Relaxed structures: Fm-3m LaN(100) on Pnma Sb2S3(100)

3 cells of LaN(100) on 1 of Sb2S3(100), with [011] along [010]; the film is strained by +2.6% and +0.0% in the plane and −0.6% along its normal. The learned potential PET-MAD placed the film on the substrate, for up to three pairs of terminations. DFT then relaxed up to 6 Å on each side of the interface, with the rest of the substrate held and the rest of the film rigid, and the same atoms of each slab alone.

The interface (27 La, 27 N, 24 S and 16 Sb atoms), relaxed in r2SCAN+rVV10:
94
Lattice="3.8389 0 0 0 11.2201 0 0 0 60.48" pbc="T T F"
S 0.951 2.081 7.824
Sb 2.872 0.428 8.514
S 2.871 4.945 8.565
S 0.956 9.772 9.641
Sb 0.952 3.829 9.752
Sb 2.875 7.598 10.502
S 2.874 1.307 10.784
S 0.954 6.249 11.536
Sb 0.949 10.801 11.877
S 2.873 9.023 12.552
S 0.96 3.47 13.555
Sb 2.879 5.224 14.207
S 2.879 0.681 14.479
S 0.96 6.979 15.327
Sb 0.96 1.948 15.572
Sb 2.879 9.272 16.228
S 2.879 4.241 16.473
S 0.96 10.539 17.321
Sb 0.96 5.997 17.593
S 2.879 7.751 18.245
S 0.96 2.14 19.276
Sb 2.879 0.387 19.929
S 2.879 4.929 20.2
S 0.96 9.851 21.049
Sb 0.96 3.662 21.294
Sb 2.879 7.558 21.949
S 2.879 1.369 22.194
S 0.96 6.291 23.043
Sb 0.96 10.834 23.315
S 2.879 9.08 23.967
S 0.992 3.466 24.989
Sb 2.953 5.284 25.613
S 2.9 0.695 25.951
S 1.018 6.955 26.718
Sb 1.011 1.998 27.005
Sb 2.862 9.401 27.653
S 2.925 4.204 27.883
S 0.937 10.521 28.909
Sb 1.298 5.929 29.009
S 2.922 7.728 29.552
La 0.616 0.715 31.919
La 0.89 8.322 31.946
La 0.53 4.392 32.004
N 2.611 2.326 32.119
N 2.409 6.001 32.083
N 2.76 9.891 32.19
N 0.618 4.399 34.448
N 0.666 0.677 34.485
La 2.554 2.523 34.527
La 2.587 6.311 34.484
N 0.741 8.128 34.473
La 2.653 10.052 34.548
La 0.679 0.659 37.155
N 2.599 2.529 37.155
La 0.679 4.399 37.155
N 2.599 6.269 37.155
La 0.679 8.139 37.155
N 2.599 10.009 37.155
N 0.679 0.659 39.785
La 2.599 2.529 39.785
N 0.679 4.399 39.785
La 2.599 6.269 39.785
N 0.679 8.139 39.785
La 2.599 10.009 39.785
La 0.679 0.659 42.415
N 2.599 2.529 42.415
La 0.679 4.399 42.415
N 2.599 6.269 42.415
La 0.679 8.139 42.415
N 2.599 10.009 42.415
N 0.679 0.659 45.046
La 2.599 2.529 45.046
N 0.679 4.399 45.046
La 2.599 6.269 45.046
N 0.679 8.139 45.046
La 2.599 10.009 45.046
La 0.679 0.659 47.676
N 2.599 2.529 47.676
La 0.679 4.399 47.676
N 2.599 6.269 47.676
La 0.679 8.139 47.676
N 2.599 10.009 47.676
N 0.672 0.662 50.332
La 2.602 2.53 50.251
N 0.672 4.402 50.332
La 2.602 6.27 50.251
N 0.672 8.142 50.332
La 2.602 10.01 50.251
La 0.68 0.662 52.749
N 2.588 2.514 52.664
La 0.68 4.402 52.749
N 2.588 6.254 52.664
La 0.68 8.142 52.749
N 2.588 9.994 52.664

The strained slab of Fm-3m LaN(100) alone (27 La and 27 N atoms), relaxed in r2SCAN+rVV10:
54
Lattice="3.8389 0 0 0 11.2201 0 0 0 34.56" pbc="T T F"
La 0.798 0.656 6.843
La 0.798 4.396 6.843
La 0.798 8.136 6.843
N 2.408 2.523 6.987
N 2.408 6.263 6.987
N 2.408 10.003 6.987
N 0.729 0.656 9.3
N 0.729 4.397 9.3
N 0.729 8.137 9.3
La 2.663 2.524 9.377
La 2.663 6.264 9.377
La 2.663 10.004 9.377
La 0.716 0.655 12.022
N 2.635 2.525 12.022
La 0.716 4.395 12.022
N 2.635 6.265 12.022
La 0.716 8.135 12.022
N 2.635 10.005 12.022
N 0.716 0.655 14.652
La 2.635 2.525 14.652
N 0.716 4.395 14.652
La 2.635 6.265 14.652
N 0.716 8.135 14.652
La 2.635 10.005 14.652
La 0.716 0.655 17.282
N 2.635 2.525 17.282
La 0.716 4.395 17.282
N 2.635 6.265 17.282
La 0.716 8.135 17.282
N 2.635 10.005 17.282
N 0.716 0.655 19.913
La 2.635 2.525 19.913
N 0.716 4.395 19.913
La 2.635 6.265 19.913
N 0.716 8.135 19.913
La 2.635 10.005 19.913
La 0.716 0.655 22.543
N 2.635 2.525 22.543
La 0.716 4.395 22.543
N 2.635 6.265 22.543
La 0.716 8.135 22.543
N 2.635 10.005 22.543
La 2.638 2.526 25.118
La 2.638 6.266 25.118
La 2.638 10.006 25.118
N 0.709 0.658 25.199
N 0.709 4.398 25.199
N 0.709 8.138 25.199
N 2.624 2.51 27.531
N 2.624 6.25 27.531
N 2.624 9.99 27.531
La 0.717 0.657 27.616
La 0.717 4.397 27.616
La 0.717 8.137 27.616
